Relaxed structures from a DFT study of one Ag atom on free-standing monolayer 1H-MoS2 with a 21.8° tilt boundary of pentagons and heptagons, with Mo-Mo bonds

They can include metastable forms and reference structures, such as a clean host or a free molecule. Learned potentials proposed many of the starting structures, and made any amorphous part.

A slab (1 Mo and 2 S atoms), relaxed in r2SCAN+rVV10:
3
Lattice="3.1724 0 0 -1.5862 2.7474 0 0 0 17" pbc="T T F"
S 1.586 0.916 6.944
Mo 0 1.832 8.5
S 1.586 0.916 10.056

A slab (1 Ag, 40 Mo and 80 S atoms, net moment 1 μB), relaxed in r2SCAN+rVV10:
121
Lattice="16.932 0 0 0 20.971 0 0 0 17" pbc="T T F"
S 4.827 9.434 6.422
S 13.265 9.448 6.388
S 4.829 11.533 6.423
S 13.265 11.522 6.389
S 12.138 1.435 6.512
S 9.013 2.258 6.53
S 11.462 4.413 6.546
S 8.445 5.449 6.526
S 16.913 5.487 6.531
S 5.458 6.444 6.517
S 13.919 6.515 6.53
S 2.394 7.42 6.476
S 10.841 7.421 6.471
S 7.875 8.7 6.549
S 16.349 8.695 6.532
S 1.895 10.485 6.494
S 10.359 10.486 6.48
S 7.877 12.274 6.549
S 16.35 12.275 6.531
S 10.842 13.55 6.471
S 2.396 13.55 6.476
S 5.46 14.525 6.518
S 13.921 14.455 6.529
S 8.446 15.523 6.526
S 16.915 15.483 6.53
S 11.463 16.558 6.546
S 9.013 18.713 6.53
S 12.139 19.536 6.512
S 6.544 0 6.626
S 3.584 1.425 6.567
S 0.553 2.313 6.574
S 6.088 3.279 6.577
S 14.568 3.348 6.571
S 2.999 4.409 6.558
S 3.001 16.561 6.557
S 14.569 17.623 6.57
S 6.089 17.692 6.577
S 0.554 18.657 6.574
S 3.585 19.546 6.566
S 15.124 0 6.665
Mo 13.174 0 8.132
Mo 10.414 1.154 8.116
Mo 7.255 1.815 8.119
Mo 15.721 1.908 8.136
Mo 4.263 3.096 8.126
Mo 12.743 3.113 8.106
Mo 1.165 4.132 8.113
Mo 9.628 4.071 8.093
Mo 6.671 5.068 8.087
Mo 15.127 5.135 8.092
Mo 3.624 6.124 8.083
Mo 12.076 6.143 8.076
Mo 0.602 7.227 8.072
Mo 9.063 7.201 8.068
Mo 6.082 8.181 8.063
Mo 14.583 8.268 8.064
Mo 3.006 9.07 8.059
Mo 11.457 9.075 8.059
Mo 0.109 10.485 8.057
Mo 8.619 10.488 8.057
Mo 3.008 11.9 8.059
Mo 11.458 11.896 8.059
Mo 14.583 12.702 8.064
Mo 6.085 12.787 8.063
Mo 0.603 13.743 8.072
Mo 9.064 13.772 8.068
Mo 3.626 14.845 8.082
Mo 12.077 14.829 8.076
Mo 15.128 15.836 8.091
Mo 6.672 15.903 8.087
Mo 1.166 16.838 8.112
Mo 9.629 16.9 8.093
Mo 4.264 17.874 8.126
Mo 12.744 17.858 8.106
Mo 15.722 19.062 8.136
Mo 7.255 19.156 8.119
Mo 10.414 19.817 8.116
Mo 4.65 0 8.167
Mo 1.875 1.201 8.198
Mo 1.876 19.77 8.198
S 6.59 0 9.642
S 15.122 0 9.621
S 6.111 3.314 9.642
S 11.457 4.44 9.636
S 8.447 5.475 9.636
S 16.903 5.532 9.65
S 5.464 6.468 9.635
S 13.914 6.54 9.623
S 7.874 8.711 9.573
S 16.346 8.711 9.594
S 1.893 10.486 9.619
S 10.357 10.486 9.634
S 7.876 12.262 9.573
S 16.347 12.259 9.593
S 13.915 14.431 9.623
S 5.465 14.501 9.634
S 16.905 15.438 9.649
S 8.448 15.497 9.637
S 11.458 16.531 9.636
S 6.111 17.656 9.642
S 12.129 1.453 9.725
S 9.02 2.285 9.689
S 0.507 2.419 9.749
S 14.545 3.386 9.651
S 3.003 4.456 9.655
S 2.393 7.444 9.664
S 10.838 7.439 9.662
S 4.824 9.436 9.697
S 13.261 9.45 9.732
S 4.827 11.532 9.698
S 13.262 11.521 9.732
S 2.394 13.526 9.663
S 10.84 13.532 9.662
S 3.005 16.514 9.655
S 14.546 17.585 9.651
S 0.508 18.551 9.748
S 9.021 18.686 9.689
S 12.13 19.518 9.725
S 3.644 1.478 9.768
S 3.645 19.493 9.767
Ag 0.957 0 10.612

A slab (1 Ag, 40 Mo and 80 S atoms, net moment 1 μB), relaxed in r2SCAN+rVV10:
121
Lattice="16.932 0 0 0 20.971 0 0 0 17" pbc="T T F"
S 13.265 9.445 6.03
S 13.267 11.519 6.035
S 3.62 1.442 6.106
S 12.139 1.441 6.105
S 0.543 2.326 6.123
S 9.027 2.276 6.136
S 8.443 5.468 6.144
S 16.918 5.489 6.15
S 5.456 6.454 6.141
S 2.395 7.426 6.106
S 10.84 7.429 6.107
S 4.821 9.435 6.062
S 1.893 10.486 6.139
S 10.356 10.487 6.125
S 4.821 11.534 6.064
S 2.391 13.547 6.116
S 10.838 13.544 6.113
S 5.449 14.517 6.149
S 0.543 18.649 6.136
S 9.019 18.696 6.142
S 3.611 19.533 6.114
S 12.13 19.528 6.109
S 6.574 -0.001 6.2
S 6.105 3.292 6.173
S 14.569 3.364 6.169
S 2.999 4.415 6.156
S 11.465 4.426 6.164
S 13.923 6.521 6.157
S 7.87 8.707 6.185
S 16.353 8.696 6.175
S 7.868 12.267 6.189
S 16.354 12.276 6.181
S 13.922 14.446 6.167
S 8.435 15.504 6.151
S 16.915 15.482 6.164
S 11.456 16.545 6.172
S 2.989 16.556 6.17
S 14.558 17.601 6.184
S 6.094 17.68 6.18
S 15.128 0.007 6.256
Mo 4.665 0.002 7.714
Mo 13.168 -0.001 7.72
Mo 1.887 1.172 7.711
Mo 10.428 1.167 7.713
Mo 7.255 1.812 7.708
Mo 15.742 1.925 7.717
Mo 4.271 3.087 7.706
Mo 12.752 3.116 7.711
Mo 1.168 4.098 7.709
Mo 9.631 4.09 7.705
Mo 6.668 5.071 7.702
Mo 15.136 5.13 7.709
Mo 3.622 6.119 7.701
Mo 12.081 6.143 7.703
Mo 0.612 7.216 7.704
Mo 9.056 7.205 7.7
Mo 6.079 8.181 7.698
Mo 14.586 8.261 7.702
Mo 3.004 9.068 7.701
Mo 11.457 9.075 7.7
Mo 0.114 10.485 7.705
Mo 8.612 10.487 7.699
Mo 3.004 11.901 7.705
Mo 11.458 11.895 7.703
Mo 14.584 12.701 7.71
Mo 6.076 12.786 7.703
Mo 0.61 13.752 7.716
Mo 9.052 13.767 7.705
Mo 12.077 14.828 7.711
Mo 3.617 14.852 7.713
Mo 15.133 15.828 7.723
Mo 6.66 15.901 7.709
Mo 1.161 16.872 7.727
Mo 9.621 16.881 7.713
Mo 4.262 17.887 7.715
Mo 12.735 17.858 7.722
Mo 15.732 19.066 7.706
Mo 7.248 19.16 7.713
Mo 1.882 19.814 7.722
Mo 10.421 19.806 7.72
S 6.577 0.003 9.223
S 15.116 0.023 9.191
S 6.105 3.298 9.237
S 11.462 4.433 9.249
S 7.869 8.708 9.212
S 16.352 8.695 9.232
S 7.868 12.262 9.215
S 16.351 12.265 9.238
S 6.097 17.675 9.244
S 3.623 1.448 9.313
S 12.132 1.45 9.323
S 0.549 2.336 9.301
S 9.023 2.284 9.281
S 14.564 3.376 9.255
S 3.004 4.421 9.254
S 8.442 5.473 9.26
S 16.919 5.495 9.264
S 5.457 6.457 9.26
S 13.92 6.526 9.251
S 2.397 7.427 9.297
S 10.837 7.432 9.294
S 4.823 9.433 9.337
S 1.895 10.481 9.268
S 10.354 10.484 9.276
S 4.824 11.53 9.341
S 2.398 13.537 9.306
S 10.834 13.536 9.299
S 13.914 14.431 9.261
S 5.454 14.51 9.266
S 8.433 15.497 9.265
S 16.916 15.468 9.278
S 3.002 16.549 9.266
S 11.446 16.536 9.256
S 14.539 17.588 9.257
S 0.555 18.654 9.314
S 9.014 18.688 9.287
S 3.625 19.534 9.317
S 12.129 19.532 9.332
S 13.262 9.441 9.373
S 13.262 11.513 9.374
Ag 15.477 19.274 10.97

A slab (1 Ag, 40 Mo and 80 S atoms, net moment 1 μB), relaxed in r2SCAN+rVV10:
121
Lattice="16.932 0 0 0 20.971 0 0 0 17" pbc="T T F"
S 4.82 9.435 6.047
S 13.264 9.445 6.018
S 4.819 11.532 6.043
S 13.264 11.517 6.019
S 3.615 1.448 6.062
S 12.143 1.449 6.067
S 0.538 2.338 6.083
S 9.031 2.28 6.1
S 6.106 3.295 6.141
S 14.568 3.376 6.139
S 2.999 4.423 6.128
S 11.466 4.434 6.139
S 8.443 5.472 6.123
S 16.915 5.498 6.128
S 5.456 6.457 6.123
S 13.922 6.528 6.141
S 2.393 7.429 6.09
S 10.839 7.433 6.094
S 1.89 10.484 6.123
S 10.355 10.485 6.111
S 2.388 13.54 6.084
S 10.838 13.538 6.088
S 13.921 14.441 6.139
S 5.448 14.513 6.114
S 8.435 15.499 6.114
S 16.905 15.473 6.123
S 11.455 16.538 6.135
S 2.988 16.552 6.118
S 14.557 17.593 6.135
S 6.092 17.676 6.13
S 0.537 18.644 6.068
S 9.014 18.696 6.091
S 3.61 19.533 6.057
S 12.129 19.526 6.064
S 6.571 0.003 6.153
S 15.135 0.014 6.21
S 7.869 8.708 6.171
S 16.35 8.698 6.161
S 7.867 12.262 6.167
S 16.348 12.27 6.159
Mo 4.657 0.002 7.662
Mo 13.177 0 7.666
Mo 1.879 1.171 7.663
Mo 10.431 1.166 7.673
Mo 7.256 1.808 7.669
Mo 15.74 1.928 7.679
Mo 4.268 3.085 7.67
Mo 12.752 3.118 7.681
Mo 1.166 4.1 7.679
Mo 9.632 4.089 7.679
Mo 6.667 5.069 7.678
Mo 15.135 5.133 7.688
Mo 3.622 6.119 7.681
Mo 12.08 6.144 7.687
Mo 0.611 7.218 7.688
Mo 9.055 7.205 7.685
Mo 6.078 8.182 7.684
Mo 14.585 8.264 7.691
Mo 3.003 9.069 7.687
Mo 11.456 9.076 7.689
Mo 0.112 10.486 7.69
Mo 8.611 10.486 7.685
Mo 3.001 11.903 7.683
Mo 11.456 11.896 7.686
Mo 14.582 12.704 7.689
Mo 6.074 12.789 7.677
Mo 0.607 13.754 7.683
Mo 9.051 13.768 7.677
Mo 12.077 14.829 7.681
Mo 3.613 14.855 7.672
Mo 15.13 15.832 7.687
Mo 6.657 15.903 7.668
Mo 1.155 16.878 7.669
Mo 9.621 16.882 7.672
Mo 4.257 17.888 7.661
Mo 12.74 17.858 7.676
Mo 15.739 19.062 7.654
Mo 7.24 19.16 7.662
Mo 1.873 19.809 7.658
Mo 10.409 19.807 7.669
S 15.149 20.964 9.139
S 9.025 2.275 9.244
S 6.103 3.287 9.204
S 14.565 3.371 9.225
S 3.004 4.414 9.225
S 11.462 4.428 9.225
S 8.441 5.466 9.238
S 16.921 5.492 9.242
S 5.457 6.452 9.24
S 13.92 6.525 9.236
S 7.868 8.707 9.198
S 16.353 8.697 9.218
S 7.865 12.269 9.192
S 16.352 12.275 9.216
S 13.913 14.442 9.233
S 5.449 14.521 9.23
S 8.43 15.504 9.228
S 16.919 15.481 9.235
S 11.448 16.543 9.217
S 2.991 16.561 9.215
S 14.558 17.62 9.216
S 6.087 17.681 9.196
S 0.538 18.654 9.249
S 9.003 18.688 9.235
S 6.567 20.969 9.176
S 3.614 1.439 9.267
S 12.144 1.442 9.283
S 0.55 2.332 9.261
S 2.398 7.426 9.28
S 10.836 7.43 9.28
S 4.823 9.437 9.322
S 1.895 10.487 9.251
S 10.352 10.488 9.262
S 4.823 11.537 9.319
S 2.395 13.549 9.274
S 10.832 13.543 9.274
S 3.608 19.533 9.262
S 12.116 19.528 9.281
S 13.262 9.445 9.362
S 13.261 11.519 9.358
Ag 14.136 19.571 10.981

A slab (1 Ag, 40 Mo and 80 S atoms, net moment 1 μB), relaxed in r2SCAN+rVV10:
121
Lattice="16.932 0 0 0 20.971 0 0 0 17" pbc="T T F"
S 4.789 9.448 6.399
S 13.24 9.448 6.399
S 4.789 11.523 6.4
S 13.24 11.523 6.399
S 12.141 1.433 6.516
S 9.017 2.269 6.543
S 8.44 5.461 6.529
S 16.91 5.49 6.537
S 5.458 6.495 6.539
S 13.912 6.511 6.539
S 2.379 7.428 6.483
S 10.834 7.422 6.481
S 7.864 8.684 6.542
S 16.324 8.696 6.541
S 1.862 10.486 6.507
S 10.318 10.486 6.508
S 7.864 12.286 6.542
S 16.324 12.275 6.541
S 2.379 13.543 6.484
S 10.834 13.549 6.482
S 5.458 14.476 6.54
S 13.912 14.459 6.54
S 8.44 15.51 6.529
S 16.91 15.481 6.537
S 9.017 18.701 6.543
S 12.141 19.537 6.516
S 6.552 0 6.633
S 3.595 1.43 6.572
S 0.561 2.32 6.58
S 6.093 3.3 6.583
S 14.57 3.348 6.575
S 3.008 4.422 6.565
S 11.461 4.414 6.555
S 3.008 16.548 6.565
S 11.461 16.556 6.556
S 14.57 17.623 6.576
S 6.093 17.67 6.583
S 0.561 18.651 6.581
S 3.595 19.541 6.572
S 15.133 0 6.674
Mo 13.177 0 8.138
Mo 10.427 1.165 8.12
Mo 7.251 1.825 8.124
Mo 15.73 1.912 8.141
Mo 4.271 3.108 8.13
Mo 12.746 3.117 8.113
Mo 1.171 4.142 8.118
Mo 9.626 4.094 8.1
Mo 6.67 5.097 8.094
Mo 15.128 5.132 8.099
Mo 3.619 6.147 8.09
Mo 12.069 6.141 8.086
Mo 0.589 7.232 8.08
Mo 9.051 7.207 8.078
Mo 6.106 8.253 8.073
Mo 14.561 8.266 8.074
Mo 2.986 9.077 8.069
Mo 11.437 9.073 8.071
Mo 0.08 10.485 8.067
Mo 8.541 10.485 8.069
Mo 2.986 11.894 8.069
Mo 11.437 11.897 8.071
Mo 6.106 12.718 8.073
Mo 14.561 12.704 8.075
Mo 0.589 13.738 8.081
Mo 9.051 13.763 8.078
Mo 3.619 14.823 8.09
Mo 12.069 14.829 8.086
Mo 15.128 15.839 8.1
Mo 6.67 15.873 8.094
Mo 1.171 16.829 8.118
Mo 9.626 16.877 8.101
Mo 4.271 17.862 8.131
Mo 12.746 17.854 8.113
Mo 7.251 19.146 8.124
Mo 15.73 19.058 8.141
Mo 10.427 19.805 8.121
Mo 4.657 0 8.171
Mo 1.885 1.202 8.202
Mo 1.885 19.768 8.202
S 6.597 0 9.644
S 15.129 0 9.626
S 6.114 3.334 9.646
S 11.456 4.439 9.643
S 5.462 6.516 9.629
S 13.907 6.533 9.632
S 7.862 8.694 9.603
S 16.322 8.71 9.604
S 1.861 10.485 9.627
S 10.317 10.485 9.63
S 7.862 12.276 9.603
S 16.322 12.261 9.604
S 13.907 14.437 9.632
S 5.462 14.455 9.629
S 11.456 16.532 9.644
S 6.114 17.637 9.647
S 12.131 1.451 9.732
S 9.024 2.293 9.687
S 14.548 3.384 9.66
S 3.011 4.467 9.659
S 8.442 5.484 9.65
S 16.901 5.532 9.657
S 2.377 7.45 9.673
S 10.832 7.437 9.673
S 4.786 9.449 9.74
S 13.237 9.449 9.744
S 4.786 11.521 9.74
S 13.237 11.521 9.744
S 2.377 13.521 9.674
S 10.832 13.533 9.673
S 16.901 15.439 9.658
S 8.442 15.487 9.651
S 3.011 16.504 9.659
S 14.549 17.587 9.66
S 9.024 18.677 9.688
S 12.131 19.52 9.732
S 3.653 1.482 9.77
S 0.518 2.425 9.751
S 0.518 18.545 9.752
S 3.653 19.489 9.77
Ag 0.929 0 10.601

A slab (40 Mo and 80 S atoms), relaxed in r2SCAN+rVV10:
120
Lattice="16.932 0 0 0 20.971 0 0 0 17" pbc="T T F"
S 4.78 9.448 6.831
S 13.246 9.448 6.831
S 4.78 11.523 6.832
S 13.246 11.523 6.832
S 3.645 1.443 6.898
S 12.111 1.442 6.898
S 0.551 2.288 6.934
S 9.017 2.288 6.934
S 8.442 5.474 6.943
S 16.908 5.474 6.943
S 2.372 7.427 6.907
S 10.838 7.427 6.907
S 1.855 10.486 6.94
S 10.32 10.486 6.94
S 2.372 13.544 6.908
S 10.838 13.544 6.908
S 8.442 15.497 6.944
S 16.908 15.497 6.944
S 0.551 18.683 6.934
S 9.017 18.683 6.935
S 3.645 19.528 6.899
S 12.111 19.528 6.899
S 6.593 0 7.003
S 15.058 0 7.003
S 6.105 3.319 6.975
S 14.571 3.319 6.975
S 2.997 4.422 6.961
S 11.463 4.422 6.961
S 5.452 6.5 6.959
S 13.918 6.5 6.959
S 7.861 8.688 6.971
S 16.326 8.688 6.971
S 7.861 12.283 6.971
S 16.326 12.283 6.971
S 5.452 14.471 6.959
S 13.918 14.471 6.959
S 2.997 16.548 6.962
S 11.463 16.548 6.962
S 6.105 17.652 6.976
S 14.571 17.652 6.976
Mo 4.683 0 8.511
Mo 13.149 0 8.511
Mo 1.945 1.166 8.511
Mo 10.411 1.166 8.511
Mo 7.255 1.829 8.51
Mo 15.721 1.829 8.509
Mo 4.275 3.105 8.508
Mo 12.741 3.105 8.508
Mo 1.162 4.097 8.506
Mo 9.628 4.097 8.506
Mo 6.671 5.099 8.505
Mo 15.136 5.099 8.504
Mo 3.609 6.135 8.503
Mo 12.075 6.135 8.503
Mo 0.586 7.209 8.502
Mo 9.052 7.209 8.502
Mo 6.1 8.251 8.501
Mo 14.566 8.251 8.501
Mo 2.976 9.073 8.5
Mo 11.442 9.073 8.5
Mo 0.075 10.485 8.5
Mo 8.541 10.485 8.5
Mo 2.976 11.898 8.5
Mo 11.442 11.898 8.5
Mo 6.1 12.72 8.501
Mo 14.566 12.72 8.501
Mo 0.586 13.762 8.502
Mo 9.052 13.762 8.502
Mo 3.609 14.836 8.503
Mo 12.075 14.836 8.504
Mo 6.671 15.872 8.505
Mo 15.136 15.872 8.505
Mo 1.162 16.873 8.507
Mo 9.628 16.874 8.507
Mo 4.275 17.866 8.508
Mo 12.741 17.866 8.509
Mo 7.255 19.142 8.51
Mo 15.721 19.142 8.51
Mo 1.945 19.804 8.511
Mo 10.411 19.805 8.511
S 6.593 0 10.018
S 15.059 0 10.018
S 6.105 3.323 10.04
S 14.571 3.323 10.04
S 5.452 6.503 10.046
S 13.918 6.503 10.046
S 7.86 8.69 10.03
S 16.326 8.69 10.03
S 7.86 12.28 10.03
S 16.326 12.28 10.03
S 5.452 14.467 10.047
S 13.918 14.467 10.047
S 6.105 17.648 10.04
S 14.571 17.648 10.04
S 3.646 1.445 10.122
S 12.112 1.445 10.122
S 0.551 2.292 10.084
S 9.017 2.292 10.084
S 2.996 4.426 10.05
S 11.463 4.426 10.05
S 8.442 5.478 10.065
S 16.908 5.478 10.065
S 2.372 7.43 10.096
S 10.838 7.43 10.096
S 1.854 10.485 10.059
S 10.32 10.485 10.059
S 2.372 13.541 10.096
S 10.838 13.541 10.096
S 8.442 15.493 10.066
S 16.908 15.493 10.066
S 2.997 16.544 10.051
S 11.463 16.544 10.051
S 0.551 18.679 10.084
S 9.017 18.679 10.084
S 3.646 19.526 10.122
S 12.112 19.526 10.122
S 4.78 9.448 10.169
S 13.245 9.448 10.168
S 4.78 11.522 10.169
S 13.246 11.522 10.169
